Relaxed structures: P21/c MoO2(10-1) on R-3c InBO3(10-11)

2 cells of MoO2(10-1) on 2 of InBO3(10-11), with [010] along [1-210]; the film is strained by −0.5% and −4.2% in the plane and +2.6% along its normal. The learned potential PET-MAD placed the film on the substrate, for up to three pairs of terminations. DFT then relaxed up to 6 Å on each side of the interface, with the rest of the substrate held and the rest of the film rigid, and the same atoms of each slab alone.

The interface (18 B, 18 In, 20 Mo and 94 O atoms), relaxed in r2SCAN+rVV10:
150
Lattice="4.8395 0 0 0 10.667 0 0 0 44.8" pbc="T T F"
O 3.029 3.957 6.551
O 0.919 1.245 7.026
In 4.796 3.053 7.017
O 3.632 0.132 7.302
B 2.445 4.604 7.598
O 1.051 4.757 7.565
B 0.056 0.301 7.677
O 1.674 7.464 8.553
In 2.385 0.912 8.738
O 3.134 5.032 8.729
O 3.963 2.39 8.818
In 0.022 6.297 8.81
O 0.652 10.384 8.795
B 2.347 7.858 9.648
O 3.741 7.917 9.628
O 1.318 2.636 9.707
B 4.793 2.643 9.866
O 3.13 0.142 10.611
O 0.696 5.425 10.629
In 2.427 4.175 10.748
In 4.831 9.472 10.681
O 1.717 8.205 10.85
O 4.181 2.99 11.032
O 1.047 0.439 11.727
O 3.47 5.796 11.727
B 2.423 0.433 11.762
B 0.005 5.762 11.773
O 1.731 3.335 12.634
O 4.151 8.669 12.634
In 0 2.04 12.775
In 2.42 7.373 12.775
O 3.109 0.745 12.915
O 0.689 6.078 12.915
B 2.42 3.648 13.786
O 3.798 3.648 13.786
B 0 8.981 13.786
O 1.378 8.981 13.786
O 0.689 1.217 14.657
O 3.109 6.551 14.657
In 0 5.256 14.797
In 2.42 10.589 14.797
O 1.731 3.96 14.937
O 4.151 9.294 14.937
B 0 1.53 15.808
O 3.462 1.53 15.808
O 1.042 6.864 15.808
B 2.42 6.864 15.808
O 4.151 4.433 16.679
O 1.731 9.767 16.679
In 2.42 3.138 16.819
In 0 8.471 16.819
O 0.689 1.843 16.96
O 3.109 7.176 16.96
B 0 4.746 17.831
O 1.378 4.746 17.831
B 2.42 10.079 17.831
O 3.798 10.079 17.831
O 3.109 2.315 18.701
O 0.689 7.649 18.701
In 0 1.02 18.842
In 2.42 6.354 18.842
O 4.151 5.058 18.982
O 1.731 10.392 18.982
O 1.038 2.606 19.856
B 2.416 2.615 19.855
O 3.465 7.947 19.886
B 0 7.95 19.856
O 1.719 5.454 20.624
O 4.172 0.182 20.753
In 4.807 4.181 20.877
In 2.427 9.609 20.861
O 3.099 2.914 21.006
O 0.718 8.249 21.003
B 2.344 5.802 21.773
O 1.362 0.434 21.957
B 4.811 0.511 21.955
O 3.711 5.806 21.957
O 0.818 3.33 22.725
O 3.089 8.753 22.714
In 2.452 1.971 22.932
O 1.529 6.076 22.859
In 0.008 7.569 22.901
O 4.171 0.883 23.075
O 3.565 3.619 23.776
B 0.094 3.546 23.872
B 2.552 8.307 23.89
O 1.283 8.564 24.319
In 2.624 5.363 24.458
O 3.39 7.402 24.582
O 0.736 3.859 25.038
O 1.96 1.614 25.479
O 1.155 6.5 25.749
O 2.635 9.76 26.071
O 2.957 4.551 26.295
Mo 1.659 8.222 26.602
Mo 1.528 3.169 26.775
Mo 1.794 0.513 26.97
Mo 1.694 5.673 27.368
O 0.575 9.756 27.576
O 0.416 1.809 27.734
O 0.347 4.4 27.789
O 0.568 7.196 28.004
O 2.937 8.433 28.238
O 2.979 0.537 28.38
O 2.779 3.121 28.374
O 3.044 5.881 28.593
Mo 4.092 9.703 29.281
Mo 4.04 1.951 29.406
Mo 4.044 4.311 29.409
Mo 4.079 7.35 29.442
O 0.311 0.48 30.281
O 0.287 5.802 30.335
O 0.392 3.158 30.452
O 0.375 8.575 30.473
O 2.801 9.845 30.734
O 2.814 4.498 30.823
O 2.722 1.888 30.891
O 2.708 7.234 30.891
Mo 1.631 0.413 31.788
Mo 1.631 5.746 31.788
Mo 1.691 3.333 31.913
Mo 1.691 8.666 31.913
O 0.643 1.855 32.873
O 0.643 7.189 32.873
O 0.57 4.565 32.986
O 0.57 9.899 32.986
O 2.969 0.544 33.246
O 2.969 5.878 33.246
O 3.056 3.248 33.374
O 3.056 8.582 33.374
Mo 4.13 1.78 34.26
Mo 4.13 7.114 34.26
Mo 4.078 4.694 34.356
Mo 4.078 10.028 34.356
O 0.311 3.221 35.393
O 0.311 8.555 35.393
O 0.37 0.595 35.478
O 0.37 5.929 35.478
O 2.878 1.923 35.869
O 2.812 4.598 35.946
O 2.878 7.256 35.869
O 2.812 9.932 35.946
Mo 1.626 3.196 36.716
Mo 1.626 8.529 36.716
Mo 1.666 0.666 36.794
Mo 1.666 6 36.794
O 1.269 4.571 37.996
O 1.269 9.904 37.996
O 1.5 1.961 38.171
O 1.5 7.294 38.171

The slab of R-3c InBO3(10-11) alone (18 B, 18 In and 54 O atoms), relaxed in r2SCAN+rVV10:
90
Lattice="4.8395 0 0 0 10.667 0 0 0 32" pbc="T T F"
O 3.029 3.957 6.743
O 0.919 1.245 7.219
In 4.796 3.053 7.209
O 3.632 0.132 7.494
B 2.445 4.604 7.791
O 1.051 4.757 7.757
B 0.056 0.301 7.87
O 1.674 7.464 8.745
In 2.385 0.912 8.931
O 3.134 5.032 8.921
O 3.963 2.39 9.011
In 0.022 6.297 9.003
O 0.652 10.384 8.988
B 2.347 7.858 9.841
O 3.741 7.917 9.821
O 1.318 2.636 9.899
B 4.793 2.643 10.059
O 3.13 0.142 10.803
O 0.696 5.425 10.822
In 2.427 4.175 10.94
In 4.831 9.472 10.873
O 1.717 8.205 11.043
O 4.181 2.99 11.225
O 1.047 0.439 11.919
O 3.47 5.796 11.919
B 2.423 0.433 11.955
B 0.005 5.762 11.966
O 1.731 3.335 12.827
O 4.151 8.669 12.827
In 0 2.04 12.967
In 2.42 7.373 12.967
O 3.109 0.745 13.107
O 0.689 6.078 13.107
B 2.42 3.648 13.978
O 3.798 3.648 13.978
B 0 8.981 13.978
O 1.378 8.981 13.978
O 0.689 1.217 14.849
O 3.109 6.551 14.849
In 0 5.256 14.989
In 2.42 10.589 14.989
O 1.731 3.96 15.13
O 4.151 9.294 15.13
B 0 1.53 16.001
O 3.462 1.53 16.001
O 1.042 6.864 16.001
B 2.42 6.864 16.001
O 4.151 4.433 16.871
O 1.731 9.767 16.871
In 2.42 3.138 17.012
In 0 8.471 17.012
O 0.689 1.843 17.152
O 3.109 7.176 17.152
B 0 4.746 18.023
O 1.378 4.746 18.023
B 2.42 10.079 18.023
O 3.798 10.079 18.023
O 3.109 2.315 18.894
O 0.689 7.649 18.894
In 0 1.02 19.034
In 2.42 6.354 19.034
O 4.151 5.058 19.175
O 1.731 10.392 19.175
B 2.421 2.635 20.034
B 0.002 7.962 20.049
O 1.046 2.603 20.075
O 3.465 7.957 20.078
O 1.755 5.412 20.779
O 4.135 0.195 20.952
In 0.006 4.217 21.066
In 2.412 9.588 21.132
O 3.11 2.975 21.178
O 0.709 8.253 21.199
B 2.373 5.753 21.945
O 3.74 5.762 22.098
O 1.321 0.478 22.176
B 4.765 0.542 22.156
In 2.439 2.096 22.994
O 1.55 6.001 22.999
O 3.081 8.681 23
O 0.712 3.365 23.065
In 4.808 7.474 23.073
O 4.093 0.934 23.251
B 2.475 8.108 24.12
O 3.461 3.644 24.221
B 0.017 3.801 24.191
O 1.212 8.29 24.489
In 2.38 5.341 24.806
O 3.338 7.149 24.758
O 0.589 4.46 25.235

The strained slab of P21/c MoO2(10-1) alone (20 Mo and 40 O atoms), relaxed in r2SCAN+rVV10:
60
Lattice="4.8395 0 0 0 10.667 0 0 0 25.92" pbc="T T F"
O 1.879 1.768 6.76
O 1.874 4.498 6.76
O 1.88 7.101 6.76
O 1.873 9.831 6.76
Mo 1.574 0.469 8.143
Mo 1.535 3.131 8.057
Mo 1.574 5.802 8.143
Mo 1.536 8.464 8.057
O 0.277 1.807 8.811
O 0.264 4.461 8.765
O 0.277 7.14 8.81
O 0.264 9.795 8.765
O 2.771 3.127 9.412
O 2.771 8.461 9.412
O 2.889 0.475 9.478
O 2.889 5.809 9.477
Mo 3.96 1.938 10.535
Mo 3.987 4.335 10.472
Mo 3.96 7.272 10.535
Mo 3.987 9.668 10.472
O 0.216 0.46 11.405
O 0.216 5.793 11.405
O 0.315 3.155 11.535
O 0.315 8.489 11.535
O 2.728 4.483 11.882
O 2.728 9.817 11.882
O 2.636 1.866 11.972
O 2.637 7.199 11.973
Mo 1.549 0.386 12.895
Mo 1.549 5.719 12.895
Mo 1.609 3.306 13.02
Mo 1.609 8.639 13.02
O 0.561 1.828 13.98
O 0.561 7.162 13.98
O 0.488 4.538 14.092
O 0.488 9.872 14.092
O 2.887 0.517 14.352
O 2.887 5.851 14.352
O 2.974 3.221 14.48
O 2.974 8.555 14.48
Mo 4.048 1.753 15.367
Mo 4.048 7.087 15.367
Mo 3.996 4.667 15.462
Mo 3.996 10.001 15.462
O 0.229 3.194 16.5
O 0.229 8.528 16.5
O 0.288 0.568 16.584
O 0.288 5.902 16.584
O 2.796 1.896 16.976
O 2.796 7.229 16.976
O 2.73 4.572 17.052
O 2.73 9.905 17.052
Mo 1.544 3.169 17.822
Mo 1.544 8.502 17.822
Mo 1.584 0.639 17.9
Mo 1.584 5.973 17.9
O 1.187 4.544 19.103
O 1.187 9.877 19.103
O 1.418 1.934 19.277
O 1.418 7.267 19.277
